Relaxed structures from a DFT study of a vacancy on Si's site in SiC (P63mc); 4H polytype, quasi-cubic (k) Si site

They can include metastable forms, forms that only their symmetry keeps from distorting, and reference structures, such as a clean host or a free molecule. Many lattices were held, and may come from another functional.

A supercell with the defect (36 C and 35 Si atoms, charge +2), relaxed in r2SCAN:
71
Lattice="9.228 0 0 4.614 7.9917 0 0 0 10.0714" pbc="T T T"
Si 4.613 2.663 0.002
Si 7.722 2.689 0.031
Si 10.738 2.692 0.029
Si 6.189 5.336 0.029
Si 9.227 5.327 0.002
Si 12.265 5.343 0.031
Si 7.695 7.95 0.031
Si 10.754 7.954 0.029
C 4.613 2.663 1.879
C 7.688 2.67 1.896
C 10.768 2.671 1.894
C 6.156 5.321 1.894
C 9.227 5.327 1.885
C 12.298 5.323 1.896
C 7.695 7.989 1.896
C 10.757 7.99 1.894
C -0.001 -0.001 2.163
Si 3.079 1.777 2.519
Si 6.148 1.778 2.519
Si 9.228 1.82 2.521
Si 4.613 4.435 2.519
Si 7.697 4.443 2.53
Si 10.758 4.444 2.53
Si 6.19 7.08 2.521
Si 9.227 7.094 2.53
Si 12.264 7.082 2.521
C 3.076 1.776 4.406
C 6.15 1.776 4.406
C 9.229 1.775 4.429
C 4.613 4.438 4.406
C 7.692 4.44 4.409
C 10.762 4.441 4.409
C 6.15 7.102 4.429
C 9.227 7.1 4.409
C 12.303 7.105 4.429
Si -0.001 -0.001 5.036
Si 3.085 0.004 5.024
Si 6.14 0.005 5.025
Si 1.548 2.67 5.025
Si 4.613 2.663 5.026
Si 7.681 2.67 5.024
Si 3.074 5.317 5.024
Si 6.152 5.315 5.025
Si 9.227 5.327 5.038
C 4.613 2.663 6.914
C 7.694 2.669 6.909
C 10.763 2.669 6.91
C 6.158 5.326 6.91
C 9.227 5.327 6.921
C 12.296 5.328 6.909
C 7.692 7.985 6.909
C 10.761 7.986 6.91
C -0.001 -0.001 6.957
Si 1.552 0.896 7.526
Si 4.611 0.89 7.531
Si 7.674 0.895 7.526
Si 6.15 3.548 7.531
Si 3.078 3.552 7.531
Si 9.228 3.554 7.539
Si 4.614 6.198 7.526
Si 7.691 6.213 7.539
Si 10.762 6.214 7.539
C 4.607 0.896 9.43
C 1.74 1.005 9.383
C 7.486 1.004 9.383
C 6.147 3.542 9.43
C 3.086 3.552 9.43
C 9.229 3.558 9.439
C 4.613 5.98 9.383
C 7.694 6.21 9.439
C 10.759 6.213 9.439

A supercell with the defect (128 C and 127 Si atoms, charge +2), relaxed in r2SCAN:
255
Lattice="12.304 0 0 6.152 10.6556 0 0 0 20.1428" pbc="T T T"
Si 4.616 2.665 0.006
Si 7.691 2.667 0.005
Si 10.782 2.688 0.024
Si 13.819 2.685 0.028
Si 6.155 5.327 0.005
Si 9.24 5.335 0.008
Si 12.302 5.337 0.005
Si 15.362 5.338 0.012
Si 7.721 7.993 0.025
Si 10.774 7.985 0.005
Si 13.83 7.984 0.006
Si 16.881 8.001 0.03
Si 9.235 10.623 0.029
Si 12.304 10.634 0.013
Si 15.371 10.618 0.03
C 4.614 2.664 1.888
C 7.691 2.664 1.887
C 10.763 2.671 1.897
C 13.845 2.672 1.899
C 6.152 5.328 1.887
C 9.229 5.328 1.889
C 12.304 5.329 1.891
C 15.379 5.329 1.891
C 7.695 7.985 1.897
C 10.767 7.99 1.891
C 13.84 7.99 1.891
C 16.912 7.986 1.899
C 9.237 10.653 1.899
C 12.305 10.654 1.891
C 15.372 10.653 1.899
C 0.001 0.001 2.136
Si 3.082 1.78 2.528
Si 6.153 1.777 2.525
Si 9.223 1.78 2.528
Si 12.305 1.818 2.522
Si 4.615 4.44 2.525
Si 7.691 4.441 2.525
Si 10.766 4.452 2.531
Si 13.842 4.452 2.533
Si 6.153 7.098 2.528
Si 9.239 7.098 2.532
Si 12.304 7.104 2.529
Si 15.37 7.099 2.534
Si 7.726 9.748 2.523
Si 16.884 9.748 2.525
Si 10.777 9.762 2.533
Si 13.833 9.761 2.534
C 3.08 1.779 4.414
C 6.154 1.777 4.413
C 9.228 1.779 4.414
C 12.305 1.778 4.43
C 4.615 4.442 4.413
C 7.692 4.442 4.413
C 10.768 4.444 4.416
C 13.844 4.444 4.417
C 6.154 7.103 4.414
C 9.232 7.104 4.416
C 12.306 7.105 4.417
C 15.38 7.104 4.417
C 7.692 9.768 4.43
C 10.77 9.768 4.417
C 13.842 9.768 4.417
C 16.919 9.769 4.431
Si 0.001 0.001 5.048
Si 3.087 0.006 5.044
Si 6.153 0.002 5.046
Si 9.218 0.006 5.045
Si 1.548 2.671 5.044
Si 4.618 2.667 5.042
Si 7.687 2.667 5.042
Si 10.757 2.672 5.044
Si 3.078 5.328 5.045
Si 6.153 5.324 5.042
Si 9.228 5.328 5.045
Si 12.305 5.331 5.047
Si 4.614 7.981 5.045
Si 7.692 7.98 5.044
Si 10.769 7.991 5.047
Si 13.841 7.991 5.047
C 0 0 6.928
C 3.075 -0.001 6.925
C 6.152 0.001 6.926
C 9.229 0 6.926
C 1.537 2.663 6.925
C 4.614 2.664 6.924
C 7.69 2.664 6.924
C 10.767 2.664 6.926
C 3.076 5.327 6.926
C 6.152 5.328 6.924
C 9.228 5.328 6.926
C 12.304 5.328 6.927
C 4.614 7.993 6.926
C 7.69 7.993 6.926
C 10.766 7.992 6.927
C 13.842 7.992 6.927
Si 1.538 0.888 7.559
Si 4.615 0.888 7.558
Si 7.687 0.889 7.559
Si 10.765 0.888 7.559
Si 3.077 3.552 7.558
Si 6.151 3.551 7.558
Si 9.225 3.553 7.558
Si 12.303 3.553 7.559
Si 4.613 6.212 7.559
Si 7.689 6.212 7.558
Si 10.765 6.215 7.559
Si 13.841 6.215 7.56
Si 6.151 8.878 7.559
Si 9.229 8.878 7.559
Si 12.303 8.879 7.56
Si 15.378 8.878 7.559
C 1.536 0.886 9.449
C 4.611 0.886 9.448
C 7.688 0.886 9.449
C 10.763 0.886 9.448
C 3.073 3.549 9.448
C 6.149 3.55 9.448
C 9.226 3.55 9.448
C 12.302 3.55 9.449
C 4.611 6.214 9.449
C 7.687 6.214 9.448
C 10.764 6.214 9.449
C 13.84 6.214 9.449
C 6.15 8.877 9.448
C 9.226 8.878 9.448
C 12.302 8.878 9.449
C 15.378 8.878 9.449
Si 1.536 2.663 10.071
Si 4.613 2.663 10.071
Si 7.688 2.663 10.071
Si 10.764 2.663 10.071
Si 6.151 5.326 10.071
Si 9.227 5.327 10.071
Si 12.302 5.327 10.071
Si 15.378 5.327 10.071
Si 4.612 7.99 10.071
Si 7.689 7.99 10.071
Si 10.765 7.99 10.071
Si 13.84 7.99 10.071
Si 6.15 10.654 10.069
Si 9.227 10.654 10.071
Si 12.302 10.654 10.071
Si 15.378 10.654 10.071
C 0 0 11.956
C 3.076 0 11.959
C 6.151 0 11.958
C 9.227 -0.001 11.959
C 1.537 2.664 11.959
C 4.614 2.664 11.958
C 7.689 2.664 11.958
C 10.766 2.664 11.959
C 3.076 5.327 11.958
C 6.151 5.327 11.958
C 9.227 5.327 11.958
C 12.303 5.328 11.959
C 4.613 7.991 11.959
C 7.69 7.991 11.959
C 10.766 7.991 11.959
C 13.841 7.991 11.959
Si 3.077 1.777 12.584
Si 6.152 1.776 12.585
Si 9.227 1.777 12.584
Si 12.304 1.776 12.582
Si 4.614 4.44 12.585
Si 7.69 4.44 12.585
Si 10.766 4.441 12.584
Si 13.842 4.441 12.585
Si 6.152 7.103 12.584
Si 9.229 7.104 12.584
Si 12.304 7.104 12.586
Si 15.379 7.104 12.584
Si 7.69 9.768 12.582
Si 10.767 9.767 12.584
Si 13.841 9.767 12.584
Si 16.919 9.768 12.581
C 3.079 1.778 14.482
C 6.155 1.778 14.482
C 9.231 1.778 14.481
C 12.307 1.777 14.482
C 4.617 4.442 14.482
C 7.693 4.442 14.482
C 10.769 4.443 14.482
C 13.844 4.443 14.481
C 6.154 7.106 14.481
C 9.232 7.105 14.482
C 12.306 7.105 14.482
C 15.38 7.105 14.481
C 7.692 9.77 14.482
C 10.77 9.768 14.481
C 13.843 9.768 14.48
C 16.921 9.77 14.481
Si 0.002 0.001 15.088
Si 3.079 0.001 15.092
Si 6.154 0.001 15.099
Si 9.228 0 15.091
Si 1.54 2.667 15.093
Si 4.616 2.666 15.098
Si 7.691 2.666 15.099
Si 10.767 2.667 15.093
Si 3.078 5.329 15.099
Si 6.154 5.328 15.099
Si 9.229 5.329 15.1
Si 12.306 5.33 15.101
Si 4.613 7.992 15.091
Si 7.693 7.992 15.092
Si 10.769 7.993 15.1
Si 13.842 7.992 15.1
C 0.002 0.001 17.011
C 6.153 0 16.993
C 4.616 2.665 16.992
C 7.692 2.665 16.993
C 10.769 2.671 16.987
C 13.841 2.671 16.986
C 3.076 5.329 16.993
C 6.154 5.329 16.993
C 9.23 5.329 16.994
C 12.305 5.33 16.993
C 7.698 7.991 16.987
C 10.768 7.992 16.993
C 13.841 7.991 16.993
C 16.911 7.991 16.985
C 15.376 10.65 16.985
C 9.234 10.651 16.986
Si 1.549 0.894 17.607
Si 4.616 0.89 17.613
Si 7.69 0.89 17.612
Si 10.757 0.893 17.602
Si 3.079 3.552 17.613
Si 6.153 3.552 17.618
Si 9.227 3.553 17.616
Si 12.305 3.557 17.616
Si 4.616 6.214 17.612
Si 7.69 6.214 17.616
Si 10.767 6.216 17.62
Si 13.842 6.215 17.62
Si 6.152 8.869 17.6
Si 9.233 8.878 17.616
Si 12.304 8.879 17.62
Si 15.374 8.876 17.615
C 4.619 0.892 19.512
C 7.687 0.893 19.511
C 1.702 0.981 19.466
C 10.592 0.981 19.462
C 3.082 3.554 19.513
C 6.152 3.552 19.517
C 9.224 3.555 19.515
C 12.302 3.559 19.517
C 4.617 6.21 19.511
C 7.691 6.21 19.515
C 10.767 6.216 19.518
C 13.837 6.216 19.518
C 6.147 8.68 19.46
C 9.234 8.873 19.517
C 12.302 8.874 19.518
C 15.367 8.871 19.517

A supercell with the defect (36 C and 35 Si atoms, charge +2), relaxed in HSE06 with r2SCAN's correction to the forces for the k-mesh:
71
Lattice="9.2062 0 0 4.6031 7.9728 0 0 0 10.0483" pbc="T T T"
Si 4.602 2.657 0.007
Si 7.698 2.689 0.036
Si 10.713 2.689 0.034
Si 6.178 5.319 0.034
Si 9.203 5.312 0.006
Si 12.229 5.324 0.037
Si 7.682 7.928 0.036
Si 10.722 7.929 0.037
C 1.539 2.666 1.894
C 4.603 2.658 1.88
C 7.67 2.664 1.896
C 6.142 5.309 1.895
C 9.206 5.315 1.885
C 12.27 5.311 1.896
C 7.68 7.971 1.896
C 10.733 7.971 1.896
C 0.001 0.002 2.169
Si 3.077 1.777 2.521
Si 6.135 1.777 2.52
Si 9.21 1.831 2.524
Si 4.606 4.426 2.521
Si 7.682 4.436 2.531
Si 10.735 4.437 2.531
Si 6.189 7.062 2.525
Si 9.209 7.08 2.531
Si 12.23 7.063 2.525
C 3.076 1.777 4.401
C 6.142 1.778 4.401
C 9.214 1.775 4.421
C 4.609 4.434 4.401
C 7.681 4.436 4.404
C 10.744 4.437 4.404
C 6.142 7.092 4.421
C 9.212 7.089 4.405
C 12.283 7.095 4.421
Si 0.004 0.003 5.031
Si 3.082 0.008 5.02
Si 6.129 0.009 5.019
Si 1.548 2.667 5.02
Si 4.606 2.661 5.021
Si 7.666 2.667 5.018
Si 3.07 5.307 5.019
Si 6.141 5.306 5.02
Si 9.209 5.318 5.032
C 4.604 2.657 6.904
C 7.677 2.661 6.899
C 10.739 2.662 6.9
C 6.144 5.313 6.899
C 9.207 5.314 6.911
C 12.269 5.315 6.898
C 4.604 7.971 6.945
C 7.675 7.966 6.899
C 10.738 7.966 6.9
Si 1.546 0.891 7.508
Si 4.599 0.885 7.518
Si 7.656 0.89 7.505
Si 3.069 3.541 7.519
Si 6.134 3.539 7.519
Si 9.205 3.543 7.527
Si 4.601 6.181 7.505
Si 7.671 6.197 7.527
Si 10.736 6.197 7.526
C 4.595 0.89 9.413
C 1.723 0.992 9.371
C 7.468 0.994 9.369
C 3.074 3.538 9.413
C 6.127 3.531 9.414
C 9.202 3.545 9.422
C 4.597 5.968 9.368
C 7.672 6.192 9.422
C 10.728 6.193 9.421

A supercell with the defect (36 C and 35 Si atoms, charge +2), relaxed in PBEsol with r2SCAN's correction to the forces for the k-mesh:
71
Lattice="9.2371 0 0 4.6185 7.9995 0 0 0 10.0796" pbc="T T T"
Si 4.614 2.664 0.007
Si 7.727 2.686 0.037
Si 10.747 2.694 0.035
Si 6.189 5.339 0.034
Si 9.233 5.33 0.008
Si 12.275 5.349 0.037
Si 7.698 7.955 0.038
Si 10.762 7.961 0.033
C 1.544 2.673 1.903
C 4.619 2.665 1.887
C 7.696 2.672 1.905
C 6.164 5.323 1.903
C 9.237 5.331 1.893
C 12.311 5.326 1.905
C 7.704 7.996 1.905
C 10.767 7.998 1.902
C 4.618 7.996 2.16
Si 3.086 1.78 2.526
Si 6.157 1.781 2.526
Si 9.241 1.818 2.526
Si 4.621 4.44 2.527
Si 7.708 4.449 2.538
Si 10.772 4.45 2.538
Si 6.195 7.089 2.526
Si 9.239 7.102 2.537
Si 12.283 7.092 2.525
C 3.088 1.785 4.415
C 6.164 1.785 4.415
C 9.246 1.785 4.437
C 4.625 4.449 4.416
C 7.708 4.452 4.42
C 10.78 4.454 4.419
C 6.164 7.115 4.437
C 9.243 7.113 4.419
C 12.321 7.119 4.437
Si 0.004 0.004 5.041
Si 3.092 0.007 5.032
Si 6.151 0.009 5.034
Si 1.554 2.678 5.033
Si 4.623 2.67 5.036
Si 7.694 2.676 5.033
Si 3.081 5.327 5.033
Si 6.163 5.325 5.035
Si 9.241 5.337 5.049
C 4.62 2.667 6.926
C 7.704 2.672 6.92
C 10.776 2.674 6.921
C 6.166 5.332 6.922
C 9.238 5.333 6.932
C 12.311 5.335 6.92
C 7.701 7.992 6.919
C 10.774 7.994 6.922
C 0.002 0.001 6.962
Si 1.552 0.896 7.537
Si 4.615 0.889 7.544
Si 7.683 0.894 7.54
Si 6.156 3.55 7.544
Si 3.081 3.555 7.544
Si 4.618 6.205 7.542
Si 9.237 3.556 7.551
Si 7.698 6.217 7.551
Si 10.772 6.219 7.552
C 4.603 0.891 9.443
C 1.734 1 9.396
C 7.495 0.996 9.397
C 6.148 3.539 9.443
C 3.082 3.553 9.443
C 4.611 5.994 9.401
C 9.232 3.557 9.45
C 7.696 6.21 9.451
C 10.761 6.214 9.451
